Relaxed structures from a DFT study of interstitial H in a stack of orthorhombic Hf0.5Zr0.5O2 between TiN(111) electrodes

They can include metastable forms and reference structures, such as a clean host or a free molecule. Learned potentials proposed many of the starting structures, and made any amorphous part.

A periodic cell (HHf36N60O144Ti80Zr36, net moment 1.1 μB), relaxed in r2SCAN:
357
Lattice="15.1531 0 0 0 10.5307 0 -2.4378 1.1262 24.9902" pbc="T T T"
Ti 11.78 0.083 0.001
Ti 8.758 0.154 -0.001
Ti 1.1 2.754 0.042
Ti 4.083 2.848 0.023
Ti 10.163 2.767 0.019
Ti 1.101 8.027 0.043
Ti 4.102 8.115 0.014
Ti 2.667 0.175 0.081
Ti 2.657 5.433 0.074
N 7.184 1.087 1.046
N 10.222 6.297 1.001
N 1.115 1.022 1.143
N 10.257 1.022 1.088
N 4.156 1.083 1.123
N 13.259 1.052 1.096
N 2.601 3.676 1.141
N 5.647 3.723 1.073
N 8.695 3.699 1.059
N 11.728 3.666 1.067
N 14.743 3.668 1.101
N 1.115 6.29 1.141
N 4.147 6.345 1.121
N 7.176 6.348 1.062
N 13.243 6.296 1.074
N 2.606 8.944 1.145
N 8.695 8.942 1.066
N 11.747 8.917 1.096
N 14.757 8.937 1.125
N 5.657 8.984 1.094
Ti 10.22 4.583 2.245
Ti 8.695 7.188 2.225
Ti 2.624 1.948 2.336
Ti 8.689 1.932 2.265
Ti 11.742 1.93 2.276
Ti 14.749 1.918 2.323
Ti 5.659 1.957 2.268
Ti 13.248 4.537 2.278
Ti 1.118 4.556 2.328
Ti 4.144 4.576 2.321
Ti 7.184 4.558 2.252
Ti 2.622 7.209 2.338
Ti 5.662 7.227 2.262
Ti 11.737 7.193 2.264
Ti 14.747 7.175 2.326
Ti 1.107 9.828 2.331
Ti 4.158 9.841 2.32
Ti 7.184 9.832 2.261
Ti 10.218 9.836 2.302
Ti 13.25 9.801 2.297
N 5.669 0.2 3.512
N 8.71 0.181 3.502
N 11.736 0.17 3.532
N 7.187 2.818 3.496
N 10.22 2.807 3.508
N 13.238 2.805 3.544
N 8.709 5.445 3.484
N 11.728 5.434 3.51
N 5.666 5.458 3.507
N 4.144 8.073 3.548
N 7.194 8.081 3.496
N 10.221 8.063 3.506
N 13.234 8.064 3.549
N 2.624 0.172 3.569
N 14.748 0.175 3.567
N 1.105 2.806 3.574
N 4.142 2.812 3.551
N 2.623 5.435 3.571
N 14.745 5.434 3.559
N 1.105 8.07 3.574
Ti 7.202 1.031 4.712
Ti 8.713 3.691 4.708
Ti 7.187 6.316 4.701
Ti 10.212 6.337 4.743
Ti 8.704 8.953 4.719
Ti 1.119 1.045 4.836
Ti 13.215 1.03 4.802
Ti 4.141 1.051 4.786
Ti 10.216 1.066 4.757
Ti -0.41 3.692 4.785
Ti 2.642 3.69 4.823
Ti 5.657 3.678 4.753
Ti 11.716 3.691 4.782
Ti 1.127 6.311 4.833
Ti 4.14 6.308 4.794
Ti 13.208 6.295 4.786
Ti -0.406 8.958 4.796
Ti 2.643 8.95 4.817
Ti 5.672 8.957 4.754
Ti 11.719 8.951 4.794
N 5.711 1.945 5.934
N 8.708 1.925 5.928
N 10.214 4.543 5.933
N 7.199 4.581 5.87
N 5.68 7.209 5.929
N 8.701 7.183 5.926
N 10.204 9.813 5.937
N 7.192 9.869 5.905
N -0.425 1.924 6.003
N 2.651 1.904 6.003
N 11.726 1.955 5.968
N 4.17 4.543 5.986
N 1.111 4.569 6.002
N 13.19 4.594 6.002
N -0.43 7.19 5.993
N 2.64 7.169 5.993
N 11.717 7.216 5.967
N 1.101 9.833 6.002
N 4.172 9.815 5.957
N 13.182 9.859 6.008
Ti 7.235 2.867 7.013
Ti 5.738 5.431 7.003
Ti 8.694 5.397 7.044
Ti 7.205 8.12 6.987
Ti 5.661 10.74 7.023
Ti 8.703 10.693 7.049
Ti 1.106 2.82 7.139
Ti 4.229 2.798 7.144
Ti 10.225 2.769 7.116
Ti 13.259 2.867 7.103
Ti -0.458 5.429 7.12
Ti 11.645 5.502 7.095
Ti 10.215 8.046 7.108
Ti 1.095 8.084 7.14
Ti 4.207 8.092 7.113
Ti 13.248 8.129 7.095
Ti -0.483 10.692 7.132
Ti 11.631 10.776 7.113
Ti 2.667 5.385 7.163
Ti 2.687 10.636 7.155
O 5.825 9.016 8.129
O 5.855 3.693 8.186
O 7.168 6.361 8.157
O 1.234 1.115 8.338
O -0.544 3.522 8.441
O 8.718 3.626 8.435
O 1.182 6.402 8.352
O -0.567 8.781 8.433
O 4.244 0.923 8.484
O 9.929 1.031 8.498
O 9.954 6.281 8.476
O 8.716 8.824 8.461
Zr 2.701 2.285 9.522
Zr 10.484 4.487 9.562
Zr 0.755 4.736 9.567
Zr 2.624 7.552 9.576
Zr 10.475 9.766 9.561
Zr 0.749 9.97 9.557
Zr 8.102 1.86 9.717
Zr 13.117 1.725 9.808
Zr 4.917 4.428 9.832
Zr 13.108 7 9.815
Zr 8.116 7.109 9.771
Zr 4.834 9.643 9.784
O 6.676 0.595 10.608
O 6.643 3.173 10.716
O 11.742 3.19 10.713
O 6.668 5.839 10.696
O 6.612 8.439 10.696
O 11.709 8.452 10.703
O 11.719 0.554 10.831
O 11.715 5.821 10.82
O 1.847 0.713 10.962
O 1.379 3.258 10.97
O 1.777 5.981 11.038
O 1.314 8.559 11.046
O 9.184 0.508 11.094
O 9.198 3.131 11.131
O -0.799 5.542 11.057
O 9.185 5.778 11.087
O -0.773 10.804 11.127
O 4.003 2.893 11.171
O 9.167 8.382 11.189
O 3.946 8.143 11.271
O -1.119 2.784 11.477
O 13.985 8.037 11.498
O 4.41 10.671 11.613
O 4.406 5.401 11.67
Hf 7.736 9.75 11.926
Hf 5.54 1.797 11.986
Hf 10.569 1.846 12.028
Hf 12.916 4.413 12.039
Hf 7.748 4.475 11.955
Hf 5.52 7.076 12.008
Hf 10.592 7.115 12.049
Hf 12.896 9.678 12.04
Hf 0.525 1.76 12.09
Hf 2.711 4.436 12.167
Hf 0.47 7.055 12.22
Hf 2.717 9.686 12.168
O 6.901 0.675 13.239
O 6.454 8.576 13.248
O 11.949 0.681 13.333
O 6.45 3.3 13.253
O 11.463 3.319 13.283
O 6.9 5.938 13.268
O 11.912 5.917 13.311
O 11.509 8.567 13.295
O 1.387 3.12 13.485
O 1.76 5.774 13.505
O 1.438 8.396 13.523
O 1.697 11.032 13.461
O 9.546 1.376 13.803
O 8.831 4.007 13.767
O 9.529 6.644 13.796
O 8.833 9.283 13.768
O 4.523 1.403 13.892
O 3.754 3.946 13.944
O -1.287 3.969 13.899
O -0.615 6.56 13.946
O 4.544 6.682 13.932
O -1.249 9.311 13.875
O -0.564 1.388 14.04
O 3.761 9.231 13.966
H 0.022 2.079 14.392
Zr 5.455 4.867 14.548
Zr 5.457 10.133 14.545
Zr 7.831 2.246 14.559
Zr 10.482 4.889 14.582
Zr 7.821 7.517 14.558
Zr 12.884 7.497 14.627
Zr 10.487 10.12 14.599
Zr 2.856 2.16 14.734
Zr 12.724 2.275 14.653
Zr 0.379 4.823 14.772
Zr 2.856 7.417 14.754
Zr 0.429 9.978 14.802
O 6.855 0.843 15.848
O 6.471 3.487 15.842
O 6.468 8.75 15.842
O 11.85 0.867 15.923
O 11.489 3.497 15.88
O 6.861 6.102 15.856
O 11.875 6.133 15.89
O 11.522 8.763 15.882
O 1.742 0.859 15.995
O 1.405 3.478 16.035
O 1.749 6.126 16.027
O 1.447 8.738 16.077
O 4.419 5.434 16.346
O 8.866 8.084 16.338
O 4.43 10.709 16.345
O -1.251 2.798 16.402
O 8.857 2.813 16.353
O 9.49 5.436 16.377
O -1.212 8.083 16.394
O 9.476 10.7 16.381
O 3.816 2.806 16.454
O -0.635 5.446 16.508
O 3.829 8.081 16.473
O -0.625 10.694 16.504
Hf 5.505 1.892 17.105
Hf 7.822 4.519 17.13
Hf 5.502 7.148 17.103
Hf 10.508 7.173 17.137
Hf 7.811 9.787 17.128
Hf 10.475 1.893 17.178
Hf 2.792 4.535 17.222
Hf 12.858 4.521 17.185
Hf 2.827 9.814 17.24
Hf 12.855 9.793 17.188
Hf 0.399 1.888 17.283
Hf 0.413 7.159 17.296
O 6.493 3.231 18.404
O 11.501 3.259 18.44
O 6.82 5.871 18.43
O 11.848 5.89 18.446
O 6.483 8.499 18.417
O 11.504 8.515 18.439
O 6.815 11.142 18.441
O 1.733 5.804 18.531
O 1.732 11.078 18.515
O 11.834 11.146 18.472
O 1.432 3.179 18.597
O 1.439 8.445 18.618
O 4.421 1.335 18.773
O 4.425 6.608 18.771
O 9.455 1.377 18.9
O -1.265 3.974 18.911
O 3.824 3.955 18.914
O 8.834 3.989 18.917
O 9.463 6.631 18.864
O -1.263 9.239 18.914
O 3.828 9.23 18.939
O 8.832 9.261 18.881
O -0.64 1.338 19.013
O -0.635 6.606 19.019
Zr 12.853 2.24 19.736
Zr 5.439 4.868 19.673
Zr 10.469 4.891 19.705
Zr 7.83 7.475 19.708
Zr 12.853 7.51 19.735
Zr 5.439 10.149 19.699
Zr 10.452 10.134 19.729
Zr 2.878 2.161 19.783
Zr 7.816 2.232 19.756
Zr 0.374 4.803 19.808
Zr 2.894 7.422 19.796
Zr 0.381 10.066 19.8
O 1.689 0.952 21.037
O 6.428 3.551 20.996
O 11.408 3.543 21.062
O 4.185 5.79 21.107
O 1.695 6.215 21.057
O 6.758 6.151 21.098
O 11.87 6.173 21.066
O 6.425 8.788 21.06
O 11.44 8.817 21.064
O 4.17 11.056 21.123
O 6.726 11.431 21.107
O 11.894 11.445 21.097
O 1.407 3.591 21.248
O 8.922 8.21 21.322
O 1.399 8.855 21.256
O -1.264 2.977 21.407
O 3.873 3.105 21.414
O 9.391 5.624 21.378
O -1.255 8.24 21.41
O 3.866 8.352 21.433
O 9.411 10.911 21.377
O 8.84 2.93 21.474
O -0.727 5.523 21.491
O -0.711 10.787 21.492
Hf 7.886 9.797 22.131
Hf 0.276 1.935 22.183
Hf 5.321 2.008 22.231
Hf 7.867 4.62 22.178
Hf 2.846 4.742 22.239
Hf 0.268 7.188 22.199
Hf 5.347 7.231 22.225
Hf 2.83 9.973 22.228
Hf 10.479 2.013 22.275
Hf 12.783 4.642 22.286
Hf 10.458 7.26 22.285
Hf 12.807 9.895 22.273
O 12.207 3.037 23.625
O 11.086 5.649 23.587
O 4.608 5.681 23.604
O 12.233 8.31 23.629
O 10.985 10.944 23.624
O 4.747 11.056 23.638
O 6.367 3.063 23.654
O 1.631 5.755 23.668
O 1.63 11.036 23.654
O 7.778 11.006 23.77
O 0.208 3.059 23.853
O 0.218 8.336 23.858
Ti 10.788 3.926 24.921
Ti 4.732 4.013 24.915
Ti 9.32 6.508 24.917
Ti 6.203 6.582 24.92
Ti 10.845 9.201 24.937
Ti 4.689 9.285 24.914
Ti 3.218 1.305 24.978
Ti 12.333 1.298 24.966
Ti 3.232 6.599 24.963
Ti 12.348 6.571 24.953
Ti 7.803 9.216 24.987

A periodic cell (HHf36N60O144Ti80Zr36, net moment 0.6 μB), relaxed in r2SCAN:
357
Lattice="15.1531 0 0 0 10.5307 0 -2.4378 1.1262 24.9902" pbc="T T T"
Ti 8.756 0.136 0
Ti 11.784 0.067 0
Ti 1.106 2.74 0.035
Ti 10.162 2.748 0.018
Ti 4.09 2.832 0.021
Ti 1.107 8.01 0.036
Ti 4.106 8.096 0.016
Ti 10.245 8.073 -0.002
Ti 2.678 0.155 0.074
Ti 2.668 5.415 0.069
N 10.225 6.283 1.002
N 1.123 1.006 1.135
N 10.259 1.005 1.088
N 13.263 1.036 1.09
N 4.162 1.063 1.122
N 7.188 1.071 1.051
N 11.73 3.647 1.065
N 2.609 3.659 1.139
N 5.654 3.706 1.074
N 8.698 3.681 1.063
N 14.747 3.652 1.095
N 1.123 6.274 1.137
N 4.152 6.324 1.122
N 7.181 6.331 1.066
N 13.247 6.283 1.072
N 2.613 8.924 1.144
N 8.701 8.926 1.071
N 11.75 8.901 1.095
N 14.763 8.92 1.12
N 5.662 8.966 1.095
Ti 10.222 4.566 2.243
Ti 8.698 7.173 2.233
Ti 2.632 1.929 2.331
Ti 5.663 1.939 2.266
Ti 8.693 1.916 2.272
Ti 11.746 1.914 2.272
Ti 14.753 1.901 2.309
Ti 1.126 4.535 2.323
Ti 7.189 4.54 2.256
Ti 13.252 4.521 2.274
Ti 4.15 4.557 2.327
Ti 2.629 7.187 2.341
Ti 5.666 7.208 2.264
Ti 11.741 7.178 2.265
Ti 14.754 7.156 2.321
Ti 1.112 9.805 2.324
Ti 4.163 9.821 2.325
Ti 7.189 9.813 2.268
Ti 10.223 9.819 2.304
Ti 13.255 9.781 2.293
N 5.672 0.18 3.516
N 8.714 0.164 3.507
N 7.192 2.799 3.5
N 10.223 2.789 3.508
N 13.242 2.784 3.534
N 5.668 5.44 3.514
N 8.712 5.429 3.489
N 11.729 5.417 3.506
N 10.224 8.047 3.508
N 13.237 8.044 3.546
N 7.197 8.062 3.503
N 11.738 10.681 3.53
N 1.114 2.784 3.567
N 4.147 2.792 3.555
N 2.629 5.416 3.574
N 14.753 5.414 3.554
N 1.113 8.046 3.573
N 4.147 8.052 3.557
N 2.631 10.679 3.566
N 14.756 10.68 3.557
Ti 7.203 1.01 4.715
Ti 8.722 3.681 4.716
Ti 7.186 6.297 4.706
Ti 10.221 6.323 4.749
Ti 8.713 8.94 4.728
Ti 1.129 1.023 4.817
Ti 4.146 1.029 4.783
Ti 10.223 1.049 4.763
Ti 13.222 1 4.782
Ti -0.408 3.666 4.766
Ti 2.641 3.681 4.828
Ti 5.668 3.654 4.754
Ti 11.717 3.669 4.772
Ti 1.137 6.288 4.833
Ti 4.141 6.282 4.81
Ti 13.211 6.271 4.778
Ti -0.402 8.925 4.792
Ti 2.633 8.935 4.83
Ti 5.678 8.929 4.759
Ti 11.718 8.928 4.795
N 5.717 1.922 5.935
N 8.722 1.908 5.934
N 10.221 4.528 5.938
N 7.207 4.56 5.872
N 5.679 7.188 5.941
N 8.71 7.172 5.934
N 10.209 9.799 5.947
N 7.197 9.852 5.913
N -0.414 1.891 5.982
N 2.654 1.871 6.005
N 11.729 1.93 5.954
N 1.118 4.54 6.003
N 4.171 4.527 6
N 13.193 4.575 5.986
N 2.639 7.136 6.007
N -0.427 7.162 5.994
N 11.722 7.197 5.973
N 1.107 9.795 5.982
N 4.172 9.795 5.963
N 13.187 9.836 6.008
Ti 7.246 2.847 7.01
Ti 5.752 5.41 7.005
Ti 8.695 5.383 7.046
Ti 7.205 8.103 6.993
Ti 5.66 10.72 7.025
Ti 1.108 2.789 7.121
Ti 4.228 2.781 7.125
Ti 10.243 2.756 7.136
Ti 13.26 2.835 7.05
Ti -0.432 5.387 7.082
Ti 11.644 5.477 7.085
Ti 10.227 8.038 7.131
Ti 4.204 8.065 7.128
Ti 13.243 8.104 7.086
Ti -0.436 10.657 7.078
Ti 8.712 10.673 7.064
Ti 11.639 10.762 7.113
Ti 2.654 5.336 7.224
Ti 1.094 8.042 7.16
Ti 2.664 10.587 7.173
O 5.834 9.003 8.14
O 5.871 3.651 8.197
O 7.181 6.343 8.172
O 1.169 1.103 8.354
O -0.569 3.497 8.407
O 8.722 3.636 8.434
O 1.093 6.339 8.402
O 4.27 0.934 8.471
O 9.943 1.045 8.498
O 9.975 6.287 8.461
O -0.607 8.737 8.487
O 8.726 8.841 8.471
Zr 2.735 2.23 9.488
Zr 10.449 4.528 9.604
Zr 0.606 4.704 9.643
Zr 2.659 7.46 9.573
Zr 10.477 9.822 9.629
Zr 0.771 9.934 9.552
Zr 8.107 1.881 9.733
Zr 13.079 1.85 9.775
Zr 5.003 4.484 9.822
Zr 8.121 7.146 9.776
Zr 4.841 9.654 9.787
Zr 13.116 7.262 9.884
O 6.666 0.625 10.619
O 6.681 3.202 10.736
O 11.761 3.28 10.725
O 6.666 5.87 10.707
O 6.622 8.464 10.712
O 11.737 8.564 10.739
O -0.808 10.943 10.742
O 11.74 5.919 10.797
O 11.74 0.671 10.884
O 1.514 3.295 10.88
O 1.787 0.716 10.975
O -0.829 5.761 11.035
O 1.743 5.959 11.04
O 1.38 8.546 10.989
O 9.175 0.541 11.095
O 4.054 2.967 11.088
O 9.228 3.173 11.105
O 9.188 5.815 11.076
O -0.96 3.065 11.207
O 9.187 8.42 11.179
O 3.954 8.197 11.274
O 4.394 5.463 11.636
O -1.099 8.273 11.585
O 4.37 10.748 11.578
Hf 7.736 9.777 11.945
Hf 5.536 1.83 12.001
Hf 7.773 4.506 11.974
Hf 12.915 4.467 12.027
Hf 5.521 7.114 12.032
Hf 0.487 1.843 12.062
Hf 10.557 1.888 12.112
Hf 10.623 7.185 12.075
Hf 2.728 4.481 12.166
Hf 0.468 7.112 12.22
Hf 2.706 9.739 12.166
Hf 13.051 9.951 12.217
O 6.869 0.689 13.243
O -0.994 1.018 13.217
O 6.454 3.335 13.261
O 11.592 3.276 13.279
O 11.92 5.899 13.312
O 6.9 5.96 13.276
O 6.448 8.599 13.262
O 11.575 8.571 13.298
O 11.739 0.617 13.39
O 1.401 3.218 13.388
O 1.698 0.652 13.464
O 1.796 5.864 13.491
O 1.401 8.514 13.476
O 8.877 4.011 13.727
O 8.828 9.278 13.748
O 9.462 1.391 13.813
O 9.55 6.659 13.801
O 4.507 1.431 13.909
O -1.196 3.897 13.856
O 3.758 3.978 13.927
O -0.617 6.542 13.915
O 4.529 6.713 13.946
O 3.745 9.283 13.956
O -1.291 9.265 14.107
Zr 7.811 2.268 14.58
Zr 10.533 4.84 14.588
Zr 5.452 4.897 14.567
Zr 7.835 7.52 14.564
Zr 12.881 7.486 14.646
Zr 10.464 10.096 14.627
Zr 5.451 10.155 14.576
Zr 2.799 2.199 14.696
Zr 13.033 2.166 14.68
Zr 0.422 4.835 14.736
Zr 2.806 7.484 14.724
Zr 0.405 10.175 14.793
H -0.07 1.705 15.092
O 11.525 3.456 15.844
O 6.473 8.761 15.846
O 11.916 0.821 15.917
O 6.861 0.865 15.853
O 6.471 3.514 15.852
O 6.86 6.122 15.86
O 11.866 6.096 15.894
O 11.479 8.721 15.892
O 1.888 0.811 16.033
O 1.433 3.491 15.99
O 1.757 6.139 16.005
O 1.389 8.761 16.011
O 8.858 8.098 16.346
O 3.813 2.812 16.442
O 8.869 2.832 16.354
O 4.438 5.434 16.371
O 9.49 5.434 16.366
O 4.491 10.671 16.413
O 9.486 10.716 16.404
O -0.621 5.402 16.482
O -1.308 7.998 16.515
O 3.8 8.078 16.46
O -1.356 2.784 16.58
O -0.582 10.609 16.613
Hf 5.481 1.902 17.111
Hf 10.527 1.905 17.128
Hf 7.824 4.532 17.136
Hf 5.489 7.166 17.099
Hf 10.499 7.165 17.131
Hf 7.806 9.805 17.139
Hf 0.401 1.876 17.172
Hf 2.791 4.545 17.212
Hf 12.827 4.539 17.183
Hf 2.8 9.798 17.224
Hf 12.829 9.761 17.191
Hf 0.397 7.162 17.266
O 6.483 3.244 18.404
O 11.465 3.289 18.435
O 6.81 5.89 18.425
O 6.467 8.517 18.415
O 11.47 8.537 18.446
O 6.819 11.16 18.445
O 1.403 3.206 18.533
O 1.733 5.831 18.514
O 11.831 5.92 18.453
O 1.74 11.11 18.512
O 11.841 11.172 18.458
O 1.422 8.473 18.566
O 4.428 1.366 18.814
O 4.423 6.624 18.784
O 9.468 1.401 18.887
O 3.797 3.968 18.919
O 8.806 4.009 18.94
O 9.445 6.636 18.866
O 8.809 9.277 18.905
O -0.619 1.379 19.011
O -1.326 4.033 18.97
O -0.625 6.628 19.026
O 3.801 9.236 18.957
O -1.315 9.266 18.973
Zr 2.82 2.174 19.739
Zr 7.82 2.229 19.734
Zr 12.86 2.252 19.702
Zr 5.437 4.866 19.659
Zr 10.461 4.893 19.704
Zr 7.813 7.482 19.702
Zr 12.841 7.516 19.726
Zr 5.425 10.156 19.684
Zr 10.454 10.16 19.707
Zr 0.36 4.816 19.776
Zr 2.86 7.429 19.768
Zr 0.364 10.103 19.759
O 6.404 3.545 20.999
O 1.69 6.203 21.048
O 1.687 11.475 21.036
O 11.39 3.541 21.065
O 4.189 5.746 21.117
O 6.749 6.144 21.088
O 11.862 6.167 21.067
O 6.393 8.784 21.063
O 11.412 8.815 21.065
O 6.726 11.426 21.101
O 11.887 11.444 21.08
O 1.388 3.578 21.206
O 1.368 8.845 21.21
O 4.184 10.997 21.16
O 8.892 8.193 21.34
O -1.288 2.958 21.419
O 3.834 3.059 21.417
O 9.381 5.616 21.388
O -1.29 8.215 21.434
O 9.402 10.904 21.372
O 8.824 2.921 21.479
O -0.727 5.508 21.495
O 3.819 8.297 21.45
O -0.716 10.774 21.489
Hf 7.868 9.799 22.117
Hf 0.261 1.928 22.166
Hf 5.309 1.99 22.211
Hf 7.851 4.608 22.167
Hf 2.829 4.714 22.214
Hf 0.256 7.184 22.177
Hf 5.329 7.212 22.212
Hf 2.799 9.945 22.203
Hf 10.472 2.003 22.258
Hf 12.778 4.628 22.269
Hf 10.447 7.252 22.271
Hf 12.794 9.886 22.257
O 12.206 3.031 23.627
O 11.071 5.648 23.595
O 4.623 5.676 23.616
O 12.226 8.303 23.633
O 10.987 10.936 23.618
O 6.352 3.04 23.656
O 1.644 5.733 23.667
O 1.641 11.011 23.657
O 4.764 11.063 23.663
O 0.219 3.038 23.847
O 7.781 10.986 23.772
O 0.23 8.312 23.852
Ti 10.79 3.917 24.916
Ti 4.744 4.001 24.914
Ti 9.326 6.49 24.923
Ti 6.204 6.566 24.927
Ti 10.853 9.188 24.939
Ti 4.698 9.273 24.919
Ti 3.224 1.285 24.982
Ti 12.337 1.282 24.96
Ti 3.238 6.58 24.965
Ti 12.352 6.556 24.951
